Relaxed structures: Fm-3m CoSi2(111) on Imma Zn2SnO4(001) [spinel (100)]

10 cells of CoSi2(111) on 3 of Zn2SnO4(001), with [1-21] along [010]; the film is strained by −4.1% and −4.3% in the plane and +3.9% along its normal. The learned potential PET-MAD placed the film on the substrate, for up to three pairs of terminations. DFT then relaxed up to 6 Å on each side of the interface, with the rest of the substrate held and the rest of the film rigid, and the same atoms of each slab alone.

The interface (40 Co, 144 O, 80 Si, 36 Sn and 72 Zn atoms), relaxed in r2SCAN+rVV10:
372
Lattice="0 6.236 0 -17.9532 0 0 0 0 50.4" pbc="T T F"
O -16.638 1.557 6.643
O -13.29 1.557 6.642
O -10.653 1.557 6.643
O -7.306 1.557 6.642
O -4.669 1.557 6.643
O -1.321 1.557 6.642
O -16.617 4.676 6.581
O -13.309 4.676 6.577
O -10.633 4.676 6.581
O -7.325 4.676 6.577
O -4.649 4.676 6.581
O -1.34 4.676 6.577
Sn -11.971 3.121 6.79
Sn -5.986 3.121 6.79
Sn -0.002 3.121 6.79
Sn -11.97 6.23 6.789
Sn -5.986 6.23 6.789
Sn -0.002 6.23 6.789
Zn -14.962 4.674 7.758
Zn -8.977 4.674 7.758
Zn -2.993 4.674 7.758
O -11.974 0.104 8.796
O -5.989 0.104 8.796
O -0.005 0.104 8.796
Zn -16.433 1.557 8.789
Zn -13.499 1.558 8.784
Zn -10.449 1.557 8.789
Zn -7.514 1.558 8.784
Zn -4.465 1.557 8.789
Zn -1.53 1.558 8.784
O -11.973 3.012 8.796
O -5.988 3.012 8.796
O -0.004 3.012 8.796
O -14.965 0.082 8.911
O -8.98 0.082 8.911
O -2.996 0.082 8.911
O -14.965 3.032 8.912
O -8.981 3.032 8.912
O -2.996 3.032 8.912
Zn -11.969 4.676 9.822
Zn -5.985 4.676 9.822
Zn 0 4.676 9.822
O -16.352 1.558 10.957
O -13.571 1.558 10.958
O -10.368 1.558 10.957
O -7.586 1.558 10.958
O -4.384 1.558 10.957
O -1.602 1.558 10.958
Sn -14.961 3.117 10.962
Sn -8.976 3.117 10.962
Sn -2.992 3.117 10.962
O -16.351 4.675 11.002
O -13.573 4.677 11.002
O -10.366 4.675 11.002
O -7.588 4.677 11.002
O -4.382 4.675 11.002
O -1.604 4.677 11.002
Sn -14.962 6.235 10.962
Sn -8.977 6.235 10.962
Sn -2.993 6.235 10.962
Zn -11.969 1.559 12.186
Zn -5.984 1.559 12.186
Zn 0 1.559 12.186
O -14.961 3.224 13.002
O -8.977 3.224 13.002
O -2.992 3.224 13.002
O -14.961 6.13 13.002
O -8.977 6.13 13.002
O -2.992 6.13 13.002
Zn -16.457 4.677 13.129
Zn -13.465 4.677 13.129
Zn -10.473 4.677 13.129
Zn -7.481 4.677 13.129
Zn -4.488 4.677 13.129
Zn -1.496 4.677 13.129
O -11.969 3.224 13.256
O -5.984 3.224 13.256
O 0 3.224 13.256
O -11.969 6.13 13.256
O -5.984 6.13 13.256
O 0 6.13 13.256
Zn -14.961 1.559 14.072
Zn -8.977 1.559 14.072
Zn -2.992 1.559 14.072
Sn -11.969 0 15.294
Sn -5.984 0 15.294
Sn 0 0 15.294
O -16.554 1.559 15.299
O -13.368 1.559 15.299
O -10.57 1.559 15.299
O -7.384 1.559 15.299
O -4.585 1.559 15.299
O -1.399 1.559 15.299
Sn -11.969 3.118 15.294
Sn -5.984 3.118 15.294
Sn 0 3.118 15.294
O -16.554 4.677 15.288
O -13.368 4.677 15.288
O -10.57 4.677 15.288
O -7.384 4.677 15.288
O -4.585 4.677 15.288
O -1.399 4.677 15.288
Zn -14.961 4.677 16.515
Zn -8.977 4.677 16.515
Zn -2.992 4.677 16.515
O -11.969 0.106 17.332
O -5.984 0.106 17.332
O 0 0.106 17.332
O -11.969 3.013 17.332
O -5.984 3.013 17.332
O 0 3.013 17.332
Zn -16.457 1.559 17.459
Zn -13.465 1.559 17.459
Zn -10.473 1.559 17.459
Zn -7.481 1.559 17.459
Zn -4.488 1.559 17.459
Zn -1.496 1.559 17.459
O -14.961 0.106 17.585
O -8.977 0.106 17.585
O -2.992 0.106 17.585
O -14.961 3.013 17.585
O -8.977 3.013 17.585
O -2.992 3.013 17.585
Zn -11.969 4.677 18.402
Zn -5.984 4.677 18.402
Zn 0 4.677 18.402
Sn -14.961 0 19.623
Sn -8.977 0 19.623
Sn -2.992 0 19.623
O -16.36 1.559 19.618
O -13.562 1.559 19.618
O -10.376 1.559 19.618
O -7.577 1.559 19.618
O -4.391 1.559 19.618
O -1.593 1.559 19.618
Sn -14.961 3.118 19.623
Sn -8.977 3.118 19.623
Sn -2.992 3.118 19.623
O -16.36 4.677 19.629
O -13.562 4.677 19.629
O -10.376 4.677 19.629
O -7.577 4.677 19.629
O -4.391 4.677 19.629
O -1.593 4.677 19.629
Zn -11.969 1.559 20.845
Zn -5.984 1.559 20.845
Zn 0 1.559 20.845
O -14.961 3.224 21.661
O -8.977 3.224 21.661
O -2.992 3.224 21.661
O -14.961 6.13 21.661
O -8.977 6.13 21.661
O -2.992 6.13 21.661
Zn -16.457 4.677 21.788
Zn -13.465 4.677 21.788
Zn -10.473 4.677 21.788
Zn -7.481 4.677 21.788
Zn -4.488 4.677 21.788
Zn -1.496 4.677 21.788
O -11.969 3.224 21.915
O -5.984 3.224 21.915
O 0 3.224 21.915
O -11.969 6.13 21.915
O -5.984 6.13 21.915
O 0 6.13 21.915
Zn -14.961 1.559 22.731
Zn -8.977 1.559 22.731
Zn -2.992 1.559 22.731
O -16.554 4.677 23.948
O -13.368 4.677 23.948
O -10.57 4.677 23.948
O -7.384 4.677 23.948
O -4.585 4.677 23.948
O -1.399 4.677 23.948
Sn -11.969 0 23.953
Sn -5.984 0 23.953
Sn 0 0 23.953
O -16.554 1.559 23.959
O -13.368 1.559 23.959
O -10.57 1.559 23.959
O -7.384 1.559 23.959
O -4.585 1.559 23.959
O -1.399 1.559 23.959
Sn -11.969 3.118 23.953
Sn -5.984 3.118 23.953
Sn 0 3.118 23.953
Zn -14.961 4.677 25.175
Zn -8.977 4.677 25.175
Zn -2.992 4.677 25.175
O -17.928 0.108 25.988
O -12.007 0.103 25.992
O -5.989 0.123 25.991
O -17.941 2.994 25.981
O -11.992 2.996 25.986
O -5.989 3.024 25.993
Zn -16.466 1.556 26.09
Zn -13.463 1.557 26.091
Zn -10.474 1.554 26.119
Zn -7.498 1.574 26.128
Zn -4.501 1.579 26.135
Zn -1.507 1.56 26.094
O -14.967 0.083 26.241
O -9.015 0.128 26.235
O -2.972 0.133 26.221
O -9.03 3.018 26.239
O -2.958 3.025 26.232
O -14.968 2.978 26.253
Zn -11.916 4.66 27.025
Zn -0.05 4.662 27.004
Zn -6.004 4.695 27.096
O -7.641 4.715 28.202
Sn -14.973 6.154 28.229
Sn -8.993 0.003 28.285
Sn -2.958 0.025 28.257
O -16.359 1.499 28.318
O -13.59 1.501 28.321
O -10.419 1.572 28.323
O -7.648 1.611 28.28
O -4.323 1.625 28.272
O -1.545 1.583 28.3
Sn -14.975 3.026 28.282
Sn -9.027 3.194 28.275
Sn -2.926 3.195 28.258
O -16.384 4.553 28.268
O -13.567 4.553 28.282
O -10.443 4.726 28.302
O -4.353 4.733 28.257
O -1.543 4.735 28.256
Zn -5.995 1.813 29.429
Zn -17.951 1.438 29.532
Zn -11.987 1.453 29.517
O -14.995 5.896 30.177
O -9.101 3.335 30.297
O -2.94 3.363 30.273
O -6.058 3.468 30.334
Zn -16.651 4.506 30.273
Zn -13.362 4.516 30.3
O -9.019 6.172 30.315
O -2.965 6.197 30.282
O -15.004 3.221 30.508
Zn -4.596 4.695 30.454
O -5.915 0.177 30.606
O -11.973 3.039 30.746
O -0.073 3.026 30.743
O -17.8 6.063 30.774
O -12.187 6.08 30.769
Zn -7.539 4.552 30.941
Zn -10.436 4.762 30.945
Zn -1.651 4.766 31.015
Zn -9.185 1.651 31.247
Zn -2.884 1.681 31.235
Zn -15.009 0.755 31.723
Si -5.985 0.113 32.239
Si -15.013 3.16 32.342
Si -11.795 2.778 32.435
Si -0.279 2.776 32.429
Si -17.264 6.003 32.441
Si -12.744 6.022 32.432
Si -7.747 2.96 33.018
Si -4.356 2.999 32.973
Si -9.532 6.08 33.028
Si -2.567 6.089 33.031
Co -16.538 1.69 33.395
Co -13.489 1.692 33.395
Co -15.023 5.173 33.382
Co -9.817 2.065 33.529
Co -2.268 2.08 33.516
Co -11.253 4.732 33.466
Co -0.832 4.732 33.463
Co -7.526 5.184 33.534
Co -4.547 5.191 33.596
Co -6.045 1.725 33.728
Si -16.775 3.906 34.273
Si -13.266 3.906 34.276
Si -11.511 0.788 34.375
Si -0.577 0.79 34.359
Si -9.425 4.035 34.534
Si -2.666 4.04 34.533
Si -7.934 0.935 34.567
Si -4.146 0.968 34.567
Si -6.043 3.873 34.602
Si -15.015 0.753 34.692
Si -16.791 1.871 35.848
Si -11.438 4.934 35.824
Si -0.654 4.938 35.817
Si -13.249 1.872 35.858
Si -9.723 1.913 35.941
Si -2.362 1.923 35.936
Si -15.023 4.943 35.858
Si -7.79 5.048 36.024
Si -4.301 5.059 36.023
Si -6.044 1.852 36.062
Co -11.485 0.783 36.711
Co -0.605 0.786 36.703
Co -16.817 3.924 36.699
Co -13.23 3.926 36.703
Co -7.911 0.873 36.822
Co -4.172 0.884 36.827
Co -9.632 3.983 36.786
Co -2.456 3.989 36.79
Co -15.023 0.815 36.857
Co -6.047 3.953 36.85
Si -15.023 2.904 37.705
Si -11.435 2.894 37.674
Si -7.854 2.929 37.731
Si -4.237 2.937 37.732
Si -0.656 2.895 37.674
Si -16.809 5.986 37.709
Si -13.238 5.986 37.712
Si -9.675 6.035 37.722
Si -2.414 6.039 37.722
Si -6.042 6.062 37.696
Si -15.023 0.837 39.146
Si -11.432 0.837 39.146
Si -7.841 0.837 39.146
Si -4.251 0.837 39.146
Si -0.66 0.837 39.146
Si -16.818 3.955 39.146
Si -13.228 3.955 39.146
Si -9.637 3.955 39.146
Si -6.046 3.955 39.146
Si -2.455 3.955 39.146
Co -15.025 2.913 40.012
Co -11.434 2.913 40.012
Co -7.843 2.913 40.012
Co -4.253 2.913 40.012
Co -0.662 2.913 40.012
Co -16.82 6.031 40.012
Co -13.229 6.031 40.012
Co -9.639 6.031 40.012
Co -6.048 6.031 40.012
Co -2.457 6.031 40.012
Si -16.818 1.872 40.87
Si -13.227 1.872 40.87
Si -9.636 1.872 40.87
Si -6.046 1.872 40.87
Si -2.455 1.872 40.87
Si -15.023 4.99 40.87
Si -11.432 4.99 40.87
Si -7.841 4.99 40.87
Si -4.25 4.99 40.87
Si -0.66 4.99 40.87
Si -15.024 2.912 42.313
Si -11.433 2.912 42.313
Si -7.843 2.912 42.313
Si -4.252 2.912 42.313
Si -0.661 2.912 42.313
Si -16.819 6.03 42.313
Si -13.229 6.03 42.313
Si -9.638 6.03 42.313
Si -6.047 6.03 42.313
Si -2.457 6.03 42.313
Co -16.82 1.87 43.195
Co -13.229 1.87 43.195
Co -9.638 1.87 43.195
Co -6.048 1.87 43.195
Co -2.457 1.87 43.195
Co -15.024 4.988 43.195
Co -11.434 4.988 43.195
Co -7.843 4.988 43.195
Co -4.252 4.988 43.195
Co -0.662 4.988 43.195
Si -15.025 0.83 43.895
Si -11.435 0.83 43.895
Si -7.844 0.83 43.895
Si -4.253 0.83 43.895
Si -0.663 0.83 43.895
Si -16.82 3.948 43.895
Si -13.23 3.948 43.895
Si -9.639 3.948 43.895
Si -6.049 3.948 43.895
Si -2.458 3.948 43.895

The strained slab of Fm-3m CoSi2(111) alone (40 Co and 80 Si atoms), relaxed in r2SCAN+rVV10:
120
Lattice="0 6.236 0 -17.9532 0 0 0 0 24" pbc="T T F"
Si -15.036 2.898 6.383
Si -11.446 2.898 6.383
Si -7.855 2.898 6.383
Si -4.264 2.898 6.383
Si -0.674 2.898 6.383
Si -16.832 6.016 6.383
Si -13.241 6.016 6.383
Si -9.65 6.016 6.383
Si -6.06 6.016 6.383
Si -2.469 6.016 6.383
Co -16.831 1.856 7.145
Co -13.241 1.855 7.145
Co -9.65 1.856 7.145
Co -6.06 1.856 7.145
Co -2.469 1.856 7.145
Co -15.036 4.974 7.145
Co -11.445 4.974 7.145
Co -7.855 4.974 7.145
Co -4.264 4.974 7.145
Co -0.674 4.974 7.145
Si -15.036 0.815 8.051
Si -11.446 0.815 8.051
Si -7.855 0.815 8.051
Si -4.264 0.815 8.051
Si -0.674 0.815 8.05
Si -16.831 3.933 8.051
Si -13.241 3.933 8.05
Si -9.65 3.933 8.051
Si -6.06 3.933 8.05
Si -2.469 3.933 8.051
Si -16.832 1.86 9.482
Si -13.241 1.86 9.482
Si -9.65 1.86 9.482
Si -6.06 1.86 9.482
Si -2.469 1.86 9.482
Si -15.037 4.978 9.482
Si -11.446 4.978 9.482
Si -7.855 4.978 9.482
Si -4.264 4.978 9.482
Si -0.674 4.978 9.482
Co -15.037 0.816 10.367
Co -11.446 0.816 10.367
Co -7.855 0.816 10.367
Co -4.264 0.816 10.367
Co -0.674 0.816 10.367
Co -16.832 3.934 10.367
Co -13.241 3.934 10.367
Co -9.65 3.934 10.367
Co -6.06 3.934 10.367
Co -2.469 3.934 10.367
Si -15.037 2.89 11.277
Si -11.446 2.89 11.277
Si -7.855 2.89 11.277
Si -4.265 2.89 11.277
Si -0.674 2.89 11.277
Si -16.832 6.008 11.277
Si -13.241 6.008 11.277
Si -9.651 6.008 11.277
Si -6.06 6.008 11.277
Si -2.469 6.008 11.277
Si -15.037 0.824 12.719
Si -11.446 0.824 12.719
Si -7.855 0.824 12.719
Si -4.265 0.824 12.719
Si -0.674 0.824 12.719
Si -16.832 3.942 12.719
Si -13.241 3.942 12.719
Si -9.651 3.942 12.719
Si -6.06 3.942 12.719
Si -2.469 3.942 12.719
Co -15.039 2.9 13.585
Co -11.448 2.9 13.585
Co -7.857 2.9 13.585
Co -4.267 2.9 13.585
Co -0.676 2.9 13.585
Co -16.834 6.018 13.585
Co -13.243 6.018 13.585
Co -9.653 6.018 13.585
Co -6.062 6.018 13.585
Co -2.471 6.018 13.585
Si -16.832 1.859 14.443
Si -13.241 1.859 14.443
Si -9.65 1.859 14.443
Si -6.06 1.859 14.443
Si -2.469 1.859 14.443
Si -15.036 4.977 14.443
Si -11.446 4.977 14.443
Si -7.855 4.977 14.443
Si -4.264 4.977 14.443
Si -0.674 4.977 14.443
Si -15.038 2.899 15.886
Si -11.447 2.899 15.886
Si -7.856 2.899 15.886
Si -4.266 2.899 15.886
Si -0.675 2.899 15.886
Si -16.833 6.017 15.886
Si -13.243 6.017 15.886
Si -9.652 6.017 15.886
Si -6.061 6.017 15.886
Si -2.47 6.017 15.886
Co -16.833 1.857 16.768
Co -13.243 1.857 16.768
Co -9.652 1.857 16.768
Co -6.061 1.857 16.768
Co -2.471 1.857 16.768
Co -15.038 4.975 16.768
Co -11.447 4.975 16.768
Co -7.857 4.975 16.768
Co -4.266 4.975 16.768
Co -0.675 4.975 16.768
Si -15.039 0.818 17.467
Si -11.448 0.818 17.467
Si -7.858 0.818 17.467
Si -4.267 0.818 17.467
Si -0.676 0.818 17.467
Si -16.834 3.936 17.467
Si -13.244 3.936 17.467
Si -9.653 3.936 17.467
Si -6.062 3.936 17.467
Si -2.472 3.936 17.467

The interface (40 Co, 144 O, 80 Si, 36 Sn and 72 Zn atoms), relaxed in r2SCAN+rVV10:
372
Lattice="0 6.236 0 -17.9532 0 0 0 0 50.4" pbc="T T F"
Zn -14.975 4.676 6.574
Zn -8.99 4.676 6.574
Zn -3.006 4.676 6.574
O -11.973 0.123 6.824
O -5.989 0.123 6.824
O -0.004 0.123 6.824
O -11.971 2.992 6.824
O -5.986 2.992 6.824
O -0.002 2.992 6.824
O -14.964 0.202 7.013
O -8.98 0.202 7.013
O -2.995 0.202 7.013
Zn -16.644 1.557 6.966
Zn -13.284 1.558 6.96
Zn -10.66 1.557 6.966
Zn -7.3 1.558 6.96
Zn -4.675 1.557 6.966
Zn -1.316 1.558 6.96
O -14.964 2.913 7.012
O -8.98 2.913 7.012
O -2.995 2.913 7.012
Zn -11.972 4.676 7.689
Zn -5.988 4.676 7.689
Zn -0.003 4.676 7.689
O -16.323 4.675 9.049
O -10.339 4.675 9.049
O -4.354 4.675 9.049
Sn -14.962 0.018 9.123
Sn -8.977 0.018 9.123
Sn -2.993 0.018 9.123
O -16.346 1.558 9.125
O -13.577 1.558 9.126
O -10.362 1.558 9.125
O -7.593 1.558 9.126
O -4.377 1.558 9.125
O -1.608 1.558 9.126
Sn -14.961 3.098 9.122
Sn -8.977 3.098 9.122
Sn -2.992 3.098 9.122
O -13.6 4.677 9.052
O -7.616 4.677 9.052
O -1.631 4.677 9.052
Zn -11.968 1.558 10.324
Zn -5.984 1.558 10.324
Zn 0.001 1.558 10.324
O -14.961 3.232 11.156
O -8.977 3.232 11.156
O -2.993 3.232 11.156
O -14.962 6.123 11.156
O -8.977 6.123 11.156
O -2.993 6.123 11.156
Zn -16.457 4.677 11.25
Zn -13.465 4.677 11.25
Zn -10.473 4.677 11.25
Zn -7.481 4.677 11.25
Zn -4.488 4.677 11.25
Zn -1.496 4.677 11.25
O -11.969 3.224 11.377
O -5.984 3.224 11.377
O 0 3.224 11.377
O -11.969 6.13 11.377
O -5.984 6.13 11.377
O 0 6.13 11.377
Zn -14.961 1.559 12.193
Zn -8.977 1.559 12.193
Zn -2.992 1.559 12.193
Sn -11.969 0 13.415
Sn -5.984 0 13.415
Sn 0 0 13.415
O -16.554 1.559 13.421
O -13.368 1.559 13.421
O -10.57 1.559 13.421
O -7.384 1.559 13.421
O -4.585 1.559 13.421
O -1.399 1.559 13.421
Sn -11.969 3.118 13.415
Sn -5.984 3.118 13.415
Sn 0 3.118 13.415
O -16.554 4.677 13.409
O -13.368 4.677 13.409
O -10.57 4.677 13.409
O -7.384 4.677 13.409
O -4.585 4.677 13.409
O -1.399 4.677 13.409
Zn -14.961 4.677 14.637
Zn -8.977 4.677 14.637
Zn -2.992 4.677 14.637
O -11.969 0.106 15.453
O -5.984 0.106 15.453
O 0 0.106 15.453
O -11.969 3.013 15.453
O -5.984 3.013 15.453
O 0 3.013 15.453
Zn -16.457 1.559 15.58
Zn -13.465 1.559 15.58
Zn -10.473 1.559 15.58
Zn -7.481 1.559 15.58
Zn -4.488 1.559 15.58
Zn -1.496 1.559 15.58
O -14.961 0.106 15.707
O -8.977 0.106 15.707
O -2.992 0.106 15.707
O -14.961 3.013 15.707
O -8.977 3.013 15.707
O -2.992 3.013 15.707
Zn -11.969 4.677 16.523
Zn -5.984 4.677 16.523
Zn 0 4.677 16.523
Sn -14.961 0 17.745
Sn -8.977 0 17.745
Sn -2.992 0 17.745
O -16.36 1.559 17.739
O -13.562 1.559 17.739
O -10.376 1.559 17.739
O -7.577 1.559 17.739
O -4.391 1.559 17.739
O -1.593 1.559 17.739
Sn -14.961 3.118 17.745
Sn -8.977 3.118 17.745
Sn -2.992 3.118 17.745
O -16.36 4.677 17.75
O -13.562 4.677 17.75
O -10.376 4.677 17.75
O -7.577 4.677 17.75
O -4.391 4.677 17.75
O -1.593 4.677 17.75
Zn -11.969 1.559 18.967
Zn -5.984 1.559 18.967
Zn 0 1.559 18.967
O -14.961 3.224 19.783
O -8.977 3.224 19.783
O -2.992 3.224 19.783
O -14.961 6.13 19.783
O -8.977 6.13 19.783
O -2.992 6.13 19.783
Zn -16.457 4.677 19.91
Zn -13.465 4.677 19.91
Zn -10.473 4.677 19.91
Zn -7.481 4.677 19.91
Zn -4.488 4.677 19.91
Zn -1.496 4.677 19.91
O -11.969 3.224 20.037
O -5.984 3.224 20.037
O 0 3.224 20.037
O -11.969 6.13 20.037
O -5.984 6.13 20.037
O 0 6.13 20.037
Zn -14.961 1.559 20.853
Zn -8.977 1.559 20.853
Zn -2.992 1.559 20.853
Sn -11.969 0 22.075
Sn -5.984 0 22.075
Sn 0 0 22.075
O -16.554 1.559 22.08
O -13.368 1.559 22.08
O -10.57 1.559 22.08
O -7.384 1.559 22.08
O -4.585 1.559 22.08
O -1.399 1.559 22.08
Sn -11.969 3.118 22.075
Sn -5.984 3.118 22.075
Sn 0 3.118 22.075
O -16.554 4.677 22.069
O -13.368 4.677 22.069
O -10.57 4.677 22.069
O -7.384 4.677 22.069
O -4.585 4.677 22.069
O -1.399 4.677 22.069
Zn -14.961 4.677 23.296
Zn -8.977 4.677 23.296
Zn -2.992 4.677 23.296
O -11.969 0.106 24.113
O -5.984 0.106 24.113
O 0 0.106 24.113
O -11.969 3.013 24.113
O -5.984 3.013 24.113
O 0 3.013 24.113
Zn -16.457 1.559 24.239
Zn -13.465 1.559 24.239
Zn -10.473 1.559 24.239
Zn -7.481 1.559 24.239
Zn -4.488 1.559 24.239
Zn -1.496 1.559 24.239
O -14.961 0.106 24.366
O -8.977 0.106 24.366
O -2.992 0.106 24.366
O -14.961 3.013 24.366
O -8.977 3.013 24.366
O -2.992 3.013 24.366
Zn -11.969 4.677 25.183
Zn -5.984 4.677 25.183
Zn 0 4.677 25.183
Sn -14.962 0.003 26.358
O -16.376 1.555 26.392
O -13.548 1.555 26.391
O -10.38 1.56 26.401
O -7.583 1.566 26.438
O -4.378 1.568 26.435
O -1.583 1.556 26.403
Sn -14.962 3.102 26.416
Sn -8.98 3.124 26.393
Sn -2.976 3.121 26.386
O -16.364 4.671 26.423
O -13.56 4.671 26.42
O -10.4 4.669 26.418
O -7.585 4.675 26.388
O -4.378 4.669 26.382
O -1.566 4.67 26.416
Sn -8.986 6.228 26.403
Sn -2.981 6.228 26.407
Zn -11.95 1.562 27.653
Zn -5.981 1.635 27.73
Zn -0.015 1.557 27.66
O -14.965 6.143 28.347
O -14.962 3.188 28.442
O -9.017 3.25 28.418
O -2.947 3.25 28.41
O -8.985 6.072 28.424
O -2.986 6.066 28.432
Zn -4.495 4.66 28.518
Zn -16.488 4.754 28.508
Zn -13.44 4.758 28.504
Zn -10.498 4.607 28.626
Zn -1.472 4.605 28.633
Zn -7.474 4.701 28.551
O -5.946 6.098 28.664
O -12.031 3.144 28.847
O -5.994 3.364 28.782
O -11.85 6.179 28.784
O -0.126 6.173 28.789
O -17.892 3.136 28.855
Zn -14.97 1.479 29.419
Zn -8.965 1.552 29.384
Zn -2.984 1.558 29.382
O -7.345 1.607 30.392
O -4.584 1.685 30.414
O -16.428 4.906 30.488
O -13.498 4.913 30.482
Sn -5.907 0.164 30.664
Sn -11.932 0.004 30.83
O -16.398 1.429 30.845
O -13.541 1.445 30.849
Sn -17.409 3.22 30.843
Sn -12.505 3.23 30.832
O -10.664 4.49 30.846
O -1.314 4.463 30.848
Sn -0.052 6.226 30.837
O -10.292 1.384 30.867
O -1.694 1.354 30.885
Sn -6.02 3.098 30.871
O -7.401 4.836 30.868
O -4.576 4.753 31.003
Si -9.761 1.226 32.486
Si -2.224 1.218 32.508
Si -7.858 4.731 32.547
Si -10.759 4.279 32.579
Si -1.217 4.254 32.572
Si -4.258 4.527 32.733
Si -16.616 1.313 32.817
Si -13.337 1.342 32.798
Si -14.973 4.54 32.812
Si -6.03 1.258 33.068
Co -11.531 0.016 33.4
Co -16.984 3.479 33.37
Co -12.929 3.5 33.351
Co -0.467 6.215 33.404
Co -6.22 3.44 33.484
Co -7.983 0.431 33.642
Co -4.078 0.409 33.636
Co -9.216 3.15 33.569
Co -2.672 3.101 33.624
Co -14.963 0.309 33.768
Si -11.271 2.241 34.34
Si -0.687 2.196 34.367
Si -14.975 2.478 34.372
Si -2.418 5.344 34.434
Si -6.05 5.48 34.45
Si -9.607 5.364 34.468
Si -4.453 2.404 34.607
Si -16.695 5.41 34.575
Si -13.243 5.417 34.581
Si -7.669 2.295 34.764
Si -11.408 0.201 35.844
Si -0.604 0.168 35.852
Si -16.851 3.322 35.867
Si -13.119 3.332 35.856
Si -9.559 3.307 35.924
Si -2.455 3.291 35.908
Si -7.857 0.211 35.992
Si -4.197 0.242 35.952
Si -14.976 0.258 36.029
Si -6.035 3.413 36.084
Co -0.64 2.242 36.734
Co -11.375 2.263 36.708
Co -14.984 2.381 36.713
Co -16.78 5.384 36.828
Co -13.17 5.388 36.829
Co -9.662 5.38 36.78
Co -2.389 5.388 36.76
Co -6.016 5.462 36.788
Co -7.793 2.29 36.921
Co -4.247 2.312 36.858
Si -9.615 1.229 37.719
Si -2.434 1.238 37.701
Si -16.771 1.261 37.686
Si -13.193 1.267 37.685
Si -11.412 4.32 37.73
Si -0.621 4.328 37.701
Si -14.979 4.389 37.741
Si -7.827 4.397 37.723
Si -4.205 4.401 37.709
Si -6.005 1.248 37.763
Si -14.988 2.293 39.157
Si -11.397 2.293 39.157
Si -7.807 2.293 39.157
Si -4.216 2.293 39.157
Si -0.625 2.293 39.157
Si -16.783 5.411 39.157
Si -13.193 5.411 39.157
Si -9.602 5.411 39.157
Si -6.011 5.411 39.157
Si -2.421 5.411 39.157
Co -16.785 1.251 40.022
Co -13.194 1.251 40.022
Co -9.604 1.251 40.022
Co -6.013 1.251 40.022
Co -2.422 1.251 40.022
Co -14.99 4.369 40.022
Co -11.399 4.369 40.022
Co -7.808 4.369 40.022
Co -4.218 4.369 40.022
Co -0.627 4.369 40.022
Si -14.988 0.21 40.88
Si -11.397 0.21 40.88
Si -7.806 0.21 40.88
Si -4.216 0.21 40.88
Si -0.625 0.21 40.88
Si -16.783 3.328 40.88
Si -13.192 3.328 40.88
Si -9.602 3.328 40.88
Si -6.011 3.328 40.88
Si -2.42 3.328 40.88
Si -16.784 1.25 42.324
Si -13.194 1.25 42.324
Si -9.603 1.25 42.324
Si -6.012 1.25 42.324
Si -2.422 1.25 42.324
Si -14.989 4.368 42.324
Si -11.398 4.368 42.324
Si -7.808 4.368 42.324
Si -4.217 4.368 42.324
Si -0.626 4.368 42.324
Co -14.989 0.208 43.206
Co -11.399 0.208 43.206
Co -7.808 0.208 43.206
Co -4.217 0.208 43.206
Co -0.627 0.208 43.206
Co -16.785 3.326 43.206
Co -13.194 3.326 43.206
Co -9.603 3.326 43.206
Co -6.013 3.326 43.206
Co -2.422 3.326 43.206
Si -14.99 2.286 43.905
Si -11.4 2.286 43.905
Si -7.809 2.286 43.905
Si -4.218 2.286 43.905
Si -0.628 2.286 43.905
Si -16.786 5.404 43.905
Si -13.195 5.404 43.905
Si -9.604 5.404 43.905
Si -6.014 5.404 43.905
Si -2.423 5.404 43.905
